Relaxed structures: P63/mmc Mg(10-10) on Pbca HfO2(011)

7 cells of Mg(10-10) on 2 of HfO2(011), with [0001] along [100]; the film is strained by +2.3% and −3.8% in the plane and +0.1% along its normal. The learned potential PET-MAD placed the film on the substrate, for up to three pairs of terminations. DFT then relaxed up to 6 Å on each side of the interface, with the rest of the substrate held and the rest of the film rigid, and the same atoms of each slab alone.

The interface (Hf64Mg70O128), relaxed in r2SCAN+rVV10:
262
Lattice="5.037 0 0 0 22.4977 0 0 0 44.8" pbc="T T F"
O 0.531 0.666 6.719
O 0.531 11.915 6.719
O 2.388 6.559 6.859
O 2.388 17.808 6.859
Hf 1.381 4.963 7.422
Hf 1.381 16.212 7.422
O 2.559 3.293 7.506
Hf 4.285 10.659 7.51
O 2.559 14.542 7.506
Hf 4.285 21.908 7.51
O 0.095 3.296 7.623
O 0.095 14.544 7.623
O 0.124 8.842 7.656
O 0.124 20.091 7.656
O 2.68 9.297 7.798
O 2.68 20.546 7.798
O 4.642 5.66 8.066
Hf 3.68 7.471 8.107
O 4.642 16.909 8.066
Hf 3.68 18.72 8.107
Hf 1.297 1.777 8.206
Hf 1.297 13.026 8.206
O 3.07 0.688 8.431
O 3.07 11.937 8.431
Hf 3.849 3.843 9.098
Hf 3.849 15.092 9.098
O 0.369 11.083 9.199
O 0.369 22.332 9.199
O 2.065 5.073 9.257
O 2.065 16.322 9.257
Hf 1.353 9.248 9.403
Hf 1.353 20.497 9.403
O 2.563 7.576 9.883
O 0.026 7.657 9.867
O 2.563 18.825 9.883
O 0.026 18.905 9.867
O 0.064 2.301 9.962
O 0.064 13.55 9.962
O 2.558 2.433 10.139
O 2.558 13.682 10.139
O 3.097 10.027 10.393
O 3.097 21.276 10.393
Hf 3.752 0.721 10.451
Hf 3.752 11.97 10.451
O 4.475 5.002 10.729
O 4.475 16.25 10.729
Hf 1.214 6.138 10.798
Hf 1.214 17.387 10.798
Hf 3.833 8.391 11.484
O 0.644 9.457 11.475
Hf 3.833 19.64 11.484
O 0.644 20.706 11.475
Hf 1.23 2.569 11.8
Hf 1.23 13.818 11.8
O 1.879 4.489 11.913
O 1.879 15.738 11.913
O 2.506 0.842 12.114
O 2.506 12.091 12.114
O 5.025 0.785 12.223
O 5.025 12.034 12.223
O 2.506 6.882 12.332
O 2.506 18.131 12.332
O 5.025 6.825 12.44
O 5.025 18.074 12.44
O 4.375 3.171 12.659
Hf 3.749 5.109 12.738
O 4.375 14.42 12.659
Hf 3.749 16.358 12.738
O 3.181 9.522 13.039
O 3.181 20.771 13.039
Hf 1.288 10.563 13.062
Hf 1.288 21.812 13.062
Hf 3.749 1.519 13.803
O 1.856 2.561 13.826
Hf 3.749 12.768 13.803
O 1.856 13.81 13.826
Hf 1.288 6.974 14.127
Hf 1.288 18.223 14.127
O 0.662 8.912 14.206
O 0.662 20.16 14.206
O 0.012 5.258 14.425
O 0.012 16.507 14.425
O 2.531 5.201 14.533
O 2.531 16.45 14.533
O 0.012 0.049 14.642
O 0.012 11.298 14.642
O 2.531 11.241 14.75
O 2.531 22.49 14.75
O 3.181 7.588 14.969
Hf 3.807 9.525 15.048
O 3.181 18.836 14.969
Hf 3.807 20.774 15.048
O 4.375 2.689 15.349
O 4.375 13.938 15.349
Hf 1.23 3.731 15.372
Hf 1.23 14.98 15.372
Hf 3.807 5.936 16.113
O 0.662 6.977 16.136
Hf 3.807 17.184 16.113
O 0.662 18.226 16.136
Hf 1.23 0.142 16.437
Hf 1.23 11.39 16.437
O 1.856 2.079 16.516
O 1.856 13.328 16.516
O 2.506 9.674 16.734
O 2.506 20.923 16.734
O 5.025 9.617 16.843
O 5.025 20.866 16.843
O 2.506 4.465 16.952
O 2.506 15.714 16.952
O 5.025 4.408 17.06
O 5.025 15.657 17.06
O 4.375 0.755 17.279
O 4.375 12.004 17.279
Hf 3.749 2.692 17.358
Hf 3.749 13.941 17.358
O 3.181 7.105 17.659
Hf 1.288 8.147 17.682
O 3.181 18.354 17.659
Hf 1.288 19.396 17.682
O 1.856 0.144 18.446
Hf 3.749 10.352 18.422
O 1.856 11.393 18.446
Hf 3.749 21.601 18.422
Hf 1.288 4.558 18.747
Hf 1.288 15.807 18.747
O 0.662 6.495 18.826
O 0.662 17.744 18.826
O 0.012 2.841 19.044
O 0.012 14.09 19.044
O 2.531 2.785 19.153
O 2.531 14.034 19.153
O 0.012 8.881 19.262
O 0.012 20.13 19.262
O 2.535 8.817 19.387
O 2.535 20.072 19.376
O 3.167 5.177 19.605
O 3.169 16.425 19.59
Hf 3.817 7.109 19.681
Hf 3.809 18.351 19.666
O 4.372 0.258 19.981
Hf 1.224 1.297 19.992
O 4.358 11.506 19.972
Hf 1.209 12.553 19.977
Hf 3.82 3.531 20.723
Hf 3.8 14.784 20.73
O 0.63 4.595 20.776
O 0.635 15.832 20.756
Hf 1.239 8.963 21.074
O 1.852 10.91 21.126
Hf 1.237 20.205 21.058
O 1.877 22.145 21.134
O 0.006 7.254 21.432
O 2.536 7.264 21.401
O 2.509 18.499 21.358
O 5.023 18.474 21.443
O 2.501 2.053 21.608
O 4.995 13.238 21.639
O 2.472 13.322 21.587
O 5.027 1.978 21.67
Hf 3.742 0.291 22.021
O 4.455 9.664 22.031
Hf 3.701 11.549 22.002
O 4.461 20.895 22.017
O 3.107 4.593 22.297
O 3.106 15.865 22.298
Hf 1.285 16.986 22.329
Hf 1.311 5.778 22.356
Hf 3.772 7.916 23.117
O 1.835 8.951 23.128
Hf 3.753 19.133 23.071
O 1.852 20.16 23.11
Hf 1.341 2.135 23.343
Hf 1.276 13.395 23.309
O 0.525 15.28 23.417
O 0.622 4.01 23.455
O 2.435 0.336 23.726
O 2.399 11.654 23.706
O 4.951 0.638 23.813
O 5.032 6.424 23.759
O 4.896 11.918 23.756
O 0.023 17.712 23.84
O 2.551 17.606 23.999
O 2.587 6.378 24.063
Hf 3.913 4.731 24.19
Hf 3.856 15.987 24.297
Hf 0.932 10.233 24.388
Hf 0.982 21.429 24.393
O 2.926 2.883 24.551
O 2.79 14.223 24.565
O 4.339 20.298 24.612
O 4.291 9.122 24.664
Mg 3.539 0.972 25.326
Mg 3.581 12.493 25.273
Mg 1.289 17.979 25.541
Mg 2.459 6.623 26.115
Mg 3.281 9.712 26.399
Mg 1.633 14.715 26.397
Mg 3.53 20.059 26.446
Mg 2.611 3.517 26.574
Mg 0.758 11.699 27.247
Mg 0.079 5.206 27.328
Mg 4.362 16.515 27.273
Mg 0.319 1.978 27.445
Mg 0.652 8.45 27.429
Mg 0.979 21.51 27.43
Mg 2.834 18.214 29.042
Mg 3.138 11.703 29.054
Mg 2.924 1.987 29.177
Mg 2.833 5.251 29.245
Mg 3.095 8.403 29.19
Mg 2.937 14.877 29.239
Mg 3.194 21.366 29.281
Mg 0.5 13.298 30.037
Mg 0.399 3.643 30.106
Mg 0.46 6.853 30.129
Mg 0.564 10.1 30.065
Mg 0.419 16.535 30.119
Mg 0.488 19.712 30.059
Mg 0.52 0.458 30.181
Mg 3 0.443 31.981
Mg 3 3.657 31.981
Mg 3 6.871 31.981
Mg 3 10.085 31.981
Mg 3 13.299 31.981
Mg 3 16.513 31.981
Mg 3 19.727 31.981
Mg 0.481 2.049 32.87
Mg 0.481 5.263 32.87
Mg 0.481 8.477 32.87
Mg 0.481 11.691 32.87
Mg 0.481 14.905 32.87
Mg 0.481 18.119 32.87
Mg 0.481 21.333 32.87
Mg 3.003 2.049 34.739
Mg 3.003 5.263 34.739
Mg 3.003 8.477 34.739
Mg 3.003 11.691 34.739
Mg 3.003 14.905 34.739
Mg 3.003 18.119 34.739
Mg 3.003 21.333 34.739
Mg 0.483 0.442 35.577
Mg 0.483 3.656 35.577
Mg 0.483 6.87 35.577
Mg 0.483 10.084 35.577
Mg 0.483 13.298 35.577
Mg 0.483 16.512 35.577
Mg 0.483 19.726 35.577
Mg 3.004 0.438 37.498
Mg 3.004 3.652 37.498
Mg 3.004 6.866 37.498
Mg 3.004 10.08 37.498
Mg 3.004 13.294 37.498
Mg 3.004 16.508 37.498
Mg 3.004 19.722 37.498
Mg 0.485 2.046 38.278
Mg 0.485 5.26 38.278
Mg 0.485 8.474 38.278
Mg 0.485 11.688 38.278
Mg 0.485 14.902 38.278
Mg 0.485 18.116 38.278
Mg 0.485 21.329 38.278

The strained slab of P63/mmc Mg(10-10) alone (Mg70), relaxed in r2SCAN+rVV10:
70
Lattice="5.037 0 0 0 22.4977 0 0 0 25.6" pbc="T T F"
Mg 2.902 0.461 6.949
Mg 2.902 3.675 6.949
Mg 2.902 6.888 6.949
Mg 2.902 10.103 6.949
Mg 2.902 13.316 6.949
Mg 2.902 16.53 6.949
Mg 2.902 19.744 6.949
Mg 0.383 2.067 7.726
Mg 0.383 5.281 7.726
Mg 0.383 8.495 7.726
Mg 0.383 11.709 7.726
Mg 0.383 14.923 7.726
Mg 0.383 18.137 7.726
Mg 0.383 21.351 7.726
Mg 2.899 2.07 9.649
Mg 2.899 5.284 9.649
Mg 2.899 8.498 9.649
Mg 2.899 11.712 9.649
Mg 2.899 14.926 9.649
Mg 2.899 18.14 9.649
Mg 2.899 21.354 9.649
Mg 0.38 0.463 10.486
Mg 0.38 3.677 10.486
Mg 0.38 6.891 10.486
Mg 0.38 10.105 10.486
Mg 0.38 13.319 10.486
Mg 0.38 16.533 10.486
Mg 0.38 19.747 10.486
Mg 2.895 0.463 12.354
Mg 2.895 3.677 12.354
Mg 2.895 6.891 12.354
Mg 2.895 10.105 12.354
Mg 2.895 13.319 12.354
Mg 2.895 16.532 12.354
Mg 2.895 19.747 12.354
Mg 0.377 2.069 13.243
Mg 0.377 5.283 13.243
Mg 0.377 8.497 13.243
Mg 0.377 11.711 13.243
Mg 0.377 14.925 13.243
Mg 0.377 18.139 13.243
Mg 0.377 21.353 13.243
Mg 2.899 2.069 15.112
Mg 2.899 5.283 15.112
Mg 2.899 8.497 15.112
Mg 2.899 11.711 15.112
Mg 2.899 14.925 15.112
Mg 2.899 18.139 15.112
Mg 2.899 21.353 15.112
Mg 0.379 0.462 15.949
Mg 0.379 3.676 15.949
Mg 0.379 6.89 15.949
Mg 0.379 10.104 15.949
Mg 0.379 13.317 15.949
Mg 0.379 16.531 15.949
Mg 0.379 19.745 15.949
Mg 2.9 0.458 17.871
Mg 2.9 3.671 17.871
Mg 2.9 6.886 17.871
Mg 2.9 10.1 17.871
Mg 2.9 13.313 17.871
Mg 2.9 16.527 17.871
Mg 2.9 19.741 17.871
Mg 0.381 2.066 18.651
Mg 0.381 5.279 18.651
Mg 0.381 8.493 18.651
Mg 0.381 11.707 18.651
Mg 0.381 14.921 18.651
Mg 0.381 18.135 18.651
Mg 0.381 21.349 18.651
